Relaxed structures: Fm-3m LaN(100) on P-43m Cu3TaSe4(100)

5 cells of LaN(100) on 2 of Cu3TaSe4(100), with [031] along [011]; the film is strained by −5.0% and −5.0% in the plane and +3.8% along its normal. The learned potential PET-MAD placed the film on the substrate, for up to three pairs of terminations. DFT then relaxed up to 6 Å on each side of the interface, with the rest of the substrate held and the rest of the film rigid, and the same atoms of each slab alone.

The interface (24 Cu, 45 La, 45 N, 32 Se and 8 Ta atoms), relaxed in r2SCAN+rVV10:
154
Lattice="5.6194 5.6194 0 -5.6194 5.6194 0 0 0 60.48" pbc="T T F"
Cu 2.8 2.812 7.51
Se 1.371 1.375 8.639
Se -1.388 4.231 8.602
Se 4.24 4.24 8.637
Se 1.387 7.006 8.598
Ta 2.807 8.429 9.935
Cu -0.005 2.867 10.036
Cu -2.756 5.614 10.032
Cu 2.743 5.622 10.033
Cu 0 8.363 10.033
Ta 2.806 2.809 10.085
Se 4.202 7.028 11.395
Se 1.407 9.823 11.398
Se 1.39 4.224 11.474
Se -1.399 7.009 11.471
Cu -2.81 2.81 12.833
Cu 2.81 2.81 12.833
Se 1.397 1.397 14.23
Se -1.397 4.222 14.23
Se 4.222 4.222 14.23
Se 1.397 7.017 14.23
Ta -2.81 2.81 15.642
Cu 0 2.81 15.642
Ta 2.81 2.81 15.642
Cu -2.81 5.619 15.642
Cu 2.81 5.619 15.642
Cu 0 8.429 15.642
Se -1.397 1.397 17.055
Se -4.222 4.222 17.055
Se 1.397 4.222 17.055
Se -1.397 7.017 17.055
Cu -2.81 2.81 18.452
Cu 2.81 2.81 18.452
Se 1.397 1.397 19.849
Se -1.397 4.222 19.849
Se 4.222 4.222 19.849
Se 1.397 7.017 19.849
Ta -2.81 2.81 21.262
Cu 0 2.81 21.262
Ta 2.81 2.81 21.262
Cu -2.81 5.619 21.262
Cu 2.81 5.619 21.262
Cu 0 8.429 21.262
Se -1.397 1.397 22.674
Se -4.222 4.222 22.674
Se 1.397 4.222 22.674
Se -1.397 7.017 22.674
Cu -2.806 2.813 24.036
Cu 2.813 2.813 24.079
Se -1.375 4.229 25.407
Se 1.388 7.014 25.409
Se 4.202 4.234 25.472
Se -4.189 7.01 25.474
Ta -2.802 2.812 26.801
Cu 0.019 2.844 26.816
Cu -0.004 8.403 26.817
Cu -2.737 5.627 26.851
Cu 2.753 5.617 26.851
Ta -2.802 8.432 26.914
Se -1.39 1.414 28.226
Se 1.407 9.829 28.228
Se 1.38 4.218 28.287
Se -1.364 7.027 28.287
Cu -2.798 2.814 29.56
La -2.796 8.433 31.064
La -0.472 3.966 31.417
La -3.947 5.122 31.444
La 3.973 6.125 31.444
La 0.499 7.281 31.417
N -2.796 2.815 31.452
N 0.65 1.764 31.656
N 1.777 5.01 31.687
N -1.75 6.239 31.688
N -0.623 9.484 31.656
N -0.579 3.941 33.863
N -3.932 5.036 33.922
N 3.958 6.212 33.923
N 0.606 7.307 33.863
La 0.608 1.716 34.11
La -2.796 2.814 34.106
La 1.716 5.033 34.109
La -1.69 6.214 34.11
La -0.581 9.531 34.11
N -2.797 8.433 34.5
N 0.575 1.69 36.96
N -2.797 2.814 36.96
La -0.549 3.938 36.96
La -3.92 5.062 36.96
N 1.699 5.062 36.96
N -1.673 6.186 36.96
La 3.947 6.186 36.96
La 0.575 7.309 36.96
La -2.797 8.433 36.96
N -0.549 9.557 36.96
La 0.575 1.69 39.706
La -2.797 2.814 39.706
N -0.549 3.938 39.706
N -3.92 5.062 39.706
La 1.699 5.062 39.706
La -1.673 6.186 39.706
N 3.947 6.186 39.706
N 0.575 7.309 39.706
N -2.797 8.433 39.706
La -0.549 9.557 39.706
N 0.575 1.69 42.451
N -2.797 2.814 42.451
La -0.549 3.938 42.451
La -3.92 5.062 42.451
N 1.699 5.062 42.451
N -1.673 6.186 42.451
La 3.947 6.186 42.451
La 0.575 7.309 42.451
La -2.797 8.433 42.451
N -0.549 9.557 42.451
La 0.575 1.69 45.197
La -2.797 2.814 45.197
N -0.549 3.938 45.197
N -3.92 5.062 45.197
La 1.699 5.062 45.197
La -1.673 6.186 45.197
N 3.947 6.186 45.197
N 0.575 7.309 45.197
N -2.797 8.433 45.197
La -0.549 9.557 45.197
N 0.575 1.69 47.943
N -2.797 2.814 47.943
La -0.549 3.938 47.943
La -3.92 5.062 47.943
N 1.699 5.062 47.943
N -1.673 6.186 47.943
La 3.947 6.186 47.943
La 0.575 7.309 47.943
La -2.797 8.433 47.943
N -0.549 9.557 47.943
La 0.577 1.691 50.613
La -2.795 2.815 50.613
La 1.7 5.063 50.613
La -1.671 6.187 50.613
La -0.547 9.558 50.613
N -0.549 3.942 50.713
N -3.921 5.066 50.713
N 3.946 6.19 50.713
N 0.575 7.313 50.713
N -2.797 8.437 50.713
N 0.576 1.691 53.124
N -2.795 2.815 53.124
N 1.7 5.063 53.124
N -1.671 6.187 53.124
N -0.548 9.558 53.124
La -0.548 3.94 53.267
La -3.919 5.064 53.267
La 3.948 6.188 53.267
La 0.576 7.312 53.267
La -2.796 8.436 53.267

The strained slab of Fm-3m LaN(100) alone (45 La and 45 N atoms), relaxed in r2SCAN+rVV10:
90
Lattice="5.6194 5.6194 0 -5.6194 5.6194 0 0 0 35.84" pbc="T T F"
La -0.549 3.934 6.933
La -3.921 5.058 6.933
La 3.946 6.182 6.933
La 0.575 7.306 6.933
La -2.797 8.43 6.933
N 0.575 1.685 7.147
N -2.797 2.809 7.147
N 1.699 5.058 7.147
N -1.673 6.181 7.147
N -0.549 9.553 7.147
N -0.549 3.934 9.423
N -3.921 5.059 9.426
N 3.946 6.182 9.427
N 0.575 7.306 9.426
N -2.797 8.43 9.426
La 0.575 1.686 9.596
La -2.797 2.81 9.596
La 1.699 5.058 9.596
La -1.673 6.181 9.596
La -0.549 9.553 9.596
N 0.575 1.685 12.431
N -2.797 2.809 12.431
La -0.549 3.933 12.431
La -3.921 5.057 12.431
N 1.698 5.057 12.431
N -1.673 6.181 12.431
La 3.946 6.181 12.431
La 0.575 7.304 12.431
La -2.797 8.428 12.431
N -0.549 9.552 12.431
La 0.575 1.685 15.176
La -2.797 2.809 15.176
N -0.549 3.933 15.176
N -3.921 5.057 15.176
La 1.698 5.057 15.176
La -1.673 6.181 15.176
N 3.946 6.181 15.176
N 0.575 7.304 15.176
N -2.797 8.428 15.176
La -0.549 9.552 15.176
N 0.575 1.685 17.922
N -2.797 2.809 17.922
La -0.549 3.933 17.922
La -3.921 5.057 17.922
N 1.698 5.057 17.922
N -1.673 6.181 17.922
La 3.946 6.181 17.922
La 0.575 7.304 17.922
La -2.797 8.428 17.922
N -0.549 9.552 17.922
La 0.575 1.685 20.668
La -2.797 2.809 20.668
N -0.549 3.933 20.668
N -3.921 5.057 20.668
La 1.698 5.057 20.668
La -1.673 6.181 20.668
N 3.946 6.181 20.668
N 0.575 7.304 20.668
N -2.797 8.428 20.668
La -0.549 9.552 20.668
N 0.575 1.685 23.413
N -2.797 2.809 23.413
La -0.549 3.933 23.413
La -3.921 5.057 23.413
N 1.698 5.057 23.413
N -1.673 6.181 23.413
La 3.946 6.181 23.413
La 0.575 7.304 23.413
La -2.797 8.428 23.413
N -0.549 9.552 23.413
La 0.576 1.686 26.084
La -2.796 2.81 26.084
La 1.7 5.058 26.084
La -1.672 6.182 26.084
La -0.548 9.553 26.084
N -0.55 3.937 26.183
N -3.921 5.061 26.183
N 3.946 6.185 26.183
N 0.574 7.309 26.183
N -2.797 8.432 26.183
N 0.576 1.686 28.594
N -2.796 2.81 28.594
N 1.7 5.058 28.594
N -1.672 6.182 28.594
N -0.548 9.553 28.594
La -0.548 3.935 28.738
La -3.92 5.059 28.738
La 3.947 6.183 28.738
La 0.576 7.307 28.738
La -2.796 8.431 28.738
